Relaxed surfaces of Sc2Sb (P4/nmm)

Miller indices refer to the conventional cell with roughly a = 4.2 Å, c = 7.8 Å. A slab's termination, or an adsorbate's site, needn't be the most stable one. Unless it was free, the lattice is the bulk crystal's, which may come from another functional.

A (111) slab (8 Sb and 16 Sc atoms, net moment 8.6 μB), relaxed in r2SCAN+rVV10:
24
Lattice="5.9431 0 0 2.9716 8.3593 0 0 0 24.4547" pbc="T T F"
Sb 1.486 1.519 7.385
Sc 4.457 1.998 7.878
Sc 2.952 7.377 8.022
Sc 5.963 7.377 8.022
Sb 4.457 4.825 8.523
Sc 7.429 4.227 8.586
Sb 4.457 0.442 10.288
Sc 1.486 0.956 10.378
Sc 2.976 6.243 10.823
Sc 5.939 6.243 10.823
Sc 4.457 3.241 11.235
Sb 1.486 3.676 11.48
Sb 4.457 7.761 12.974
Sc 7.429 8.196 13.22
Sc 2.967 5.194 13.632
Sc 5.947 5.194 13.632
Sc 1.486 2.122 14.077
Sb 4.457 2.636 14.166
Sb 7.429 6.612 15.932
Sc 4.457 7.21 15.869
Sc 2.991 4.06 16.433
Sc 5.924 4.06 16.433
Sc 4.457 1.08 16.577
Sb 1.486 1.558 17.07

A (001) slab (4 Sb and 8 Sc atoms, net moment 2.3 μB), relaxed in r2SCAN+rVV10:
12
Lattice="4.2024 0 0 0 4.2024 0 0 0 28.1065" pbc="T T F"
Sc 0 2.101 7.622
Sb 2.101 0 7.87
Sc 0 0 10.128
Sc 2.101 2.101 10.128
Sb 0 2.101 12.331
Sc 2.101 0 12.852
Sc 0 2.101 15.255
Sb 2.101 0 15.776
Sc 0 0 17.979
Sc 2.101 2.101 17.979
Sb 0 2.101 20.236
Sc 2.101 0 20.485

A (211) slab (12 Sb and 24 Sc atoms, net moment 7.7 μB), relaxed in r2SCAN+rVV10:
36
Lattice="8.8717 0 0 3.9813 8.5118 0 0 0 25.5159" pbc="T T F"
Sc 11.864 7.724 7.802
Sc 6.399 8.494 7.809
Sb 8.987 7.319 8.096
Sb 2.942 2.818 8.161
Sc 8.912 2.007 8.544
Sc 5.487 1.554 9.076
Sc 9.95 4.818 9.319
Sc 4.365 5.197 9.378
Sb 7.019 4.006 9.824
Sb 4.872 8.054 10.158
Sc 10.842 7.35 10.57
Sc 7.525 6.878 10.755
Sc 2.395 2.009 11.042
Sc 7.874 1.516 11.381
Sb 4.945 0.782 11.863
Sb 2.908 4.851 11.909
Sc 8.9 4.178 12.174
Sc 5.537 3.66 12.513
Sc 4.33 7.286 13.003
Sc 9.839 6.768 13.341
Sb 6.959 6.095 13.607
Sb 0.941 1.652 13.653
Sc 6.884 0.918 14.135
Sc 3.491 0.425 14.474
Sc 2.342 4.068 14.761
Sc 7.897 3.596 14.946
Sb 4.995 2.892 15.358
Sb 11.72 6.94 15.692
Sc 5.502 5.749 16.138
Sc 8.789 6.128 16.197
Sc 9.271 0.88 16.439
Sc 5.846 0.427 16.972
Sb 9.752 3.626 17.42
Sb 6.925 8.128 17.355
Sc 3.469 2.451 17.707
Sc 6.875 3.222 17.713

A (100) slab (6 Sb and 12 Sc atoms, net moment 4 μB), relaxed in r2SCAN+rVV10:
18
Lattice="4.2024 0 0 0 7.8133 0 0 0 25.406" pbc="T T F"
Sc 0 0.031 7.31
Sb 2.101 2.166 7.443
Sc 2.101 5.095 7.578
Sc 2.101 0.001 9.512
Sc 0 2.657 9.524
Sb 0 5.637 9.536
Sb 2.101 2.186 11.65
Sc 2.101 5.131 11.661
Sc 0 7.811 11.656
Sc 0 2.683 13.745
Sc 2.101 0.002 13.75
Sb 0 5.627 13.756
Sb 2.101 2.176 15.87
Sc 2.101 5.156 15.882
Sc 0 7.812 15.894
Sc 0 2.718 17.828
Sb 0 5.647 17.963
Sc 2.101 7.783 18.096

A (106) slab (18 Sb and 36 Sc atoms, net moment 16.5 μB), relaxed in r2SCAN+rVV10:
54
Lattice="4.2024 0 0 0 26.3973 0 0 0 28.4079" pbc="T T F"
Sb 0 26.197 7.529
Sc 2.101 24.124 7.733
Sb 0 22.117 8.571
Sc 0 2.501 8.929
Sc 2.101 20.001 8.933
Sc 2.101 0.393 9.566
Sb 0 18.026 9.774
Sc 2.101 15.925 10.193
Sc 0 24.757 10.191
Sc 2.101 22.723 10.741
Sb 2.101 3.022 10.989
Sc 0 5.057 11.064
Sb 0 13.976 11.094
Sc 0 20.716 11.324
Sc 2.101 11.882 11.474
Sc 2.101 18.7 11.922
Sc 0 1.189 12.151
Sb 0 9.941 12.344
Sb 2.101 25.389 12.264
Sc 2.101 7.74 12.573
Sc 0 16.679 12.559
Sc 2.101 14.662 13.255
Sc 0 23.491 13.344
Sb 2.101 21.34 13.441
Sc 2.101 3.796 13.843
Sb 0 5.959 13.787
Sc 0 12.654 13.906
Sc 2.101 10.646 14.502
Sb 2.101 17.341 14.621
Sc 0 19.504 14.565
Sb 0 1.96 14.967
Sc 2.101 26.206 15.064
Sc 0 8.638 15.153
Sc 2.101 6.621 15.849
Sc 0 15.56 15.835
Sb 2.101 13.359 16.064
Sb 0 24.308 16.144
Sc 2.101 22.111 16.257
Sc 0 4.6 16.486
Sc 0 11.418 16.934
Sc 2.101 2.584 17.084
Sb 2.101 9.324 17.314
Sc 2.101 18.243 17.344
Sb 0 20.278 17.419
Sc 0 0.577 17.667
Sc 0 7.375 18.214
Sc 2.101 24.94 18.217
Sb 2.101 5.274 18.634
Sc 0 22.907 18.842
Sc 0 3.299 19.475
Sc 2.101 20.799 19.479
Sb 2.101 1.183 19.837
Sc 0 25.573 20.675
Sb 2.101 23.501 20.879

A (113) slab (12 Sb and 24 Sc atoms, net moment 11.4 μB), relaxed in r2SCAN+rVV10:
36
Lattice="5.9431 0 0 2.9716 11.8541 0 0 0 26.7904" pbc="T T F"
Sc 1.486 2.345 7.701
Sb 4.457 2.668 7.734
Sc 2.96 5.187 8.507
Sc 5.955 5.187 8.507
Sb 4.457 7.693 9.047
Sc 4.457 0.158 9.496
Sc 7.429 7.918 9.695
Sb 1.486 0.317 9.754
Sc 2.976 2.913 10.47
Sc 5.939 2.913 10.47
Sb 1.486 5.443 11.163
Sc 4.457 9.586 11.309
Sc 4.457 5.838 11.486
Sb 7.429 9.992 11.728
Sc 2.97 0.682 12.417
Sc 5.945 0.682 12.417
Sb 4.457 3.243 13.088
Sc 7.429 7.426 13.307
Sc 1.486 3.554 13.483
Sb 4.457 7.737 13.703
Sc 2.97 10.299 14.373
Sc 5.945 10.299 14.373
Sb 1.486 0.988 15.062
Sc 4.457 5.143 15.304
Sc 4.457 1.395 15.481
Sb 1.486 5.538 15.628
Sc 2.976 8.067 16.321
Sc 5.939 8.067 16.321
Sb 7.429 10.663 17.036
Sc 1.486 3.063 17.095
Sc 4.457 10.823 17.295
Sb 4.457 3.287 17.744
Sc 2.96 5.793 18.283
Sc 5.955 5.793 18.283
Sb 4.457 8.312 19.056
Sc 7.429 8.635 19.09

A (223) slab (16 Sb and 32 Sc atoms, net moment 18 μB), relaxed in r2SCAN+rVV10:
48
Lattice="5.9431 0 0 2.9716 17.9906 0 0 0 24.347" pbc="T T F"
Sb 1.486 1.184 7.383
Sc 2.958 16.608 7.646
Sc 5.957 16.608 7.646
Sb 4.457 13.991 7.716
Sc 7.429 13.6 7.794
Sc 4.457 1.572 7.944
Sb 4.457 9.385 8.645
Sc 2.95 6.839 8.932
Sc 5.965 6.839 8.932
Sc 1.486 3.66 9.001
Sb 4.457 4.25 9.036
Sc 7.429 9.79 9.198
Sc 4.457 11.973 10.065
Sb 7.429 17.674 10.096
Sc 2.972 15.056 10.221
Sc 5.943 15.056 10.221
Sc 1.486 0.176 10.266
Sb 7.429 12.412 10.453
Sb 1.486 7.91 11.387
Sc 4.457 2.282 11.467
Sc 2.979 5.312 11.527
Sc 5.935 5.312 11.527
Sc 4.457 8.397 11.536
Sb 1.486 2.679 11.774
Sb 4.457 16.209 12.573
Sc 7.429 10.491 12.811
Sc 2.964 13.575 12.82
Sc 5.951 13.575 12.82
Sc 7.429 16.605 12.88
Sb 4.457 10.977 12.96
Sb 4.457 6.475 13.894
Sc 1.486 0.721 14.081
Sc 2.971 3.831 14.126
Sc 5.944 3.831 14.126
Sb 4.457 1.213 14.251
Sc 1.486 6.915 14.282
Sc 4.457 9.097 15.149
Sb 7.429 14.637 15.311
Sc 4.457 15.227 15.346
Sc 2.994 12.048 15.415
Sc 5.921 12.048 15.415
Sb 7.429 9.502 15.702
Sc 7.429 17.316 16.403
Sb 1.486 4.897 16.631
Sc 4.457 5.287 16.553
Sc 2.986 2.279 16.701
Sc 5.929 2.279 16.701
Sb 4.457 17.703 16.964

A (311) slab (16 Sb and 32 Sc atoms, net moment 7.6 μB), relaxed in r2SCAN+rVV10:
48
Lattice="8.8717 0 0 -2.8999 11.8718 0 0 0 24.6473" pbc="T T F"
Sb -1.982 9.298 7.402
Sc 4.101 8.262 7.717
Sc 0.989 2.265 7.777
Sc 4.392 2.936 7.893
Sb 7.002 1.802 7.992
Sc 0.468 7.984 8.186
Sb 4.94 5.65 8.728
Sc 5.053 11.011 8.839
Sc 2.004 5.01 8.865
Sc -0.54 11.381 8.977
Sb 2.143 10.155 9.167
Sc 7.508 4.375 9.356
Sc 6.371 7.994 10.118
Sb 2.875 2.221 10.159
Sc 2.98 7.418 10.322
Sc -0.022 1.462 10.446
Sc 5.531 0.976 10.568
Sb 0.065 6.624 10.671
Sc 4.366 4.484 11.444
Sb -1.99 10.665 11.418
Sc 4.004 9.932 11.549
Sc 0.999 3.971 11.664
Sc 0.64 9.362 11.789
Sb 6.949 3.196 12.022
Sb 4.909 7.203 12.626
Sc 2.346 1.036 12.858
Sc 1.987 6.428 12.983
Sc 7.854 0.466 13.098
Sc -1.38 5.915 13.203
Sb 2.076 11.606 13.229
Sb 2.921 3.774 13.976
Sc 6.326 9.423 14.08
Sc 3.007 8.937 14.202
Sc 0.006 2.981 14.326
Sc 5.487 2.405 14.529
Sb 0.111 8.178 14.488
Sc 4.35 6.023 15.291
Sb 0.843 0.244 15.48
Sc 0.626 10.89 15.67
Sc 0.982 5.389 15.783
Sc 3.905 11.26 15.808
Sb 6.918 4.748 15.919
Sc 2.518 2.414 16.461
Sb 4.855 8.597 16.655
Sc -1.406 7.463 16.755
Sc 7.757 2.137 16.93
Sc 1.997 8.134 16.87
Sb 4.968 1.1 17.245

A (105) slab (16 Sb and 32 Sc atoms, net moment 14.9 μB), relaxed in r2SCAN+rVV10:
48
Lattice="4.2024 0 0 0 22.4177 0 0 0 28.521" pbc="T T F"
Sb 0 0.136 7.527
Sc 2.101 20.494 7.844
Sc 0 2.909 8.78
Sb 0 18.534 8.787
Sc 2.101 16.438 9.262
Sc 2.101 0.843 9.528
Sb 0 14.503 10.209
Sc 0 21.262 10.263
Sc 2.101 12.417 10.738
Sb 2.101 3.548 10.807
Sc 0 5.584 10.773
Sc 2.101 19.257 10.921
Sc 0 17.281 11.611
Sb 0 10.514 11.75
Sc 0 1.782 12.065
Sc 2.101 8.348 12.127
Sc 2.101 15.3 12.315
Sb 2.101 22.007 12.297
Sc 0 13.303 13.063
Sb 0 6.65 13.441
Sc 0 20.168 13.476
Sc 2.101 4.491 13.61
Sb 2.101 18.022 13.69
Sc 2.101 11.33 13.859
Sc 0 9.41 14.662
Sb 0 2.718 14.831
Sc 0 16.249 14.911
Sc 2.101 0.572 15.045
Sb 2.101 14.09 15.08
Sc 2.101 7.437 15.458
Sc 0 5.44 16.206
Sb 0 21.15 16.224
Sc 0 12.392 16.394
Sc 2.101 18.958 16.456
Sb 2.101 10.226 16.771
Sc 2.101 3.459 16.91
Sc 0 1.483 17.6
Sc 2.101 15.156 17.748
Sb 0 17.192 17.714
Sc 0 8.323 17.783
Sb 2.101 6.237 18.312
Sc 2.101 21.896 18.259
Sc 0 19.897 18.993
Sc 0 4.302 19.259
Sb 2.101 2.206 19.734
Sc 2.101 17.831 19.741
Sc 0 0.246 20.677
Sb 2.101 20.604 20.994

A (211) slab (12 Sb and 24 Sc atoms, net moment 8.5 μB), relaxed in r2SCAN+rVV10:
36
Lattice="8.8717 0 0 3.9813 8.5118 0 0 0 25.754" pbc="T T F"
Sb 4.873 6.159 7.401
Sc 10.986 5.114 7.845
Sc 7.341 4.992 8.372
Sc 11.915 7.96 8.729
Sc 6.351 8.332 8.755
Sb 9.056 7.266 8.997
Sb 2.96 2.711 9.259
Sc 8.914 2.165 9.547
Sc 5.512 1.559 10.048
Sc 4.385 5.256 10.291
Sc 9.907 4.748 10.562
Sb 6.955 3.985 11.02
Sb 4.868 8.096 11.18
Sc 10.858 7.375 11.5
Sc 7.511 6.862 11.728
Sc 2.373 1.998 12.118
Sc 7.866 1.506 12.415
Sb 4.949 0.786 12.842
Sb 2.928 4.867 12.912
Sc 8.882 4.147 13.339
Sc 5.504 3.655 13.636
Sc 4.346 7.303 14.026
Sc 9.871 6.79 14.254
Sb 6.99 6.068 14.574
Sb 0.922 1.667 14.734
Sc 6.841 0.905 15.192
Sc 3.491 0.397 15.463
Sc 2.364 4.094 15.706
Sc 7.834 3.487 16.207
Sb 4.917 2.941 16.495
Sb 11.674 6.898 16.757
Sc 5.506 5.832 16.999
Sc 8.814 6.205 17.025
Sc 0.536 0.66 17.382
Sc 5.762 0.539 17.909
Sb 6.985 8.005 18.353

A (112) slab (10 Sb and 20 Sc atoms, net moment 10 μB), relaxed in r2SCAN+rVV10:
30
Lattice="5.9431 0 0 0 9.8167 0 0 0 25.2604" pbc="T T F"
Sb 4.457 3.682 7.641
Sc 1.486 3.303 7.654
Sc 0.013 6.282 7.899
Sc 2.958 6.282 7.899
Sb 4.457 8.842 7.946
Sc 1.486 9.173 8.526
Sc 4.457 1.383 9.713
Sb 1.486 1.784 10.127
Sc 2.977 4.431 10.265
Sc 5.937 4.431 10.265
Sb 1.486 7.045 10.452
Sc 4.457 7.498 10.695
Sc 1.486 9.412 12.181
Sb 4.457 9.809 12.481
Sc 0.002 2.621 12.63
Sc 2.969 2.621 12.63
Sb 4.457 5.249 12.78
Sc 1.486 5.647 13.079
Sc 4.457 7.56 14.566
Sb 1.486 8.013 14.808
Sc 2.977 0.81 14.996
Sc 5.937 0.81 14.996
Sb 1.486 3.458 15.133
Sc 4.457 3.858 15.547
Sc 1.486 5.885 16.735
Sb 4.457 6.216 17.315
Sc 0.013 8.776 17.361
Sc 2.958 8.776 17.361
Sb 4.457 1.56 17.619
Sc 1.486 1.938 17.606

A (104) slab (12 Sb and 24 Sc atoms, net moment 12.6 μB), relaxed in r2SCAN+rVV10:
36
Lattice="4.2024 0 0 0 18.5368 0 0 0 26.8383" pbc="T T F"
Sb 0 0.556 7.493
Sc 2.101 17.072 7.993
Sc 0 3.441 8.503
Sb 0 15.194 9.112
Sc 2.101 1.442 9.422
Sc 2.101 13.143 9.772
Sc 0 6.27 10.274
Sc 0 18.053 10.333
Sb 2.101 4.243 10.474
Sb 0 11.317 10.904
Sc 2.101 16.116 11.159
Sc 2.101 9.186 11.424
Sc 0 2.58 11.871
Sc 0 14.192 12.037
Sb 2.101 0.434 12.291
Sb 0 7.576 12.838
Sc 2.101 12.283 12.956
Sc 2.101 5.425 13.189
Sc 0 17.276 13.649
Sc 0 10.418 13.882
Sb 2.101 15.125 14
Sb 0 3.729 14.548
Sc 2.101 8.508 14.802
Sc 2.101 1.584 14.967
Sc 0 13.515 15.414
Sc 0 6.585 15.679
Sb 2.101 11.384 15.935
Sb 0 18.458 16.365
Sc 2.101 4.647 16.505
Sc 2.101 16.431 16.564
Sc 0 9.558 17.067
Sc 0 2.722 17.416
Sb 2.101 7.506 17.726
Sc 2.101 0.723 18.336
Sc 0 5.628 18.845
Sb 2.101 3.608 19.345
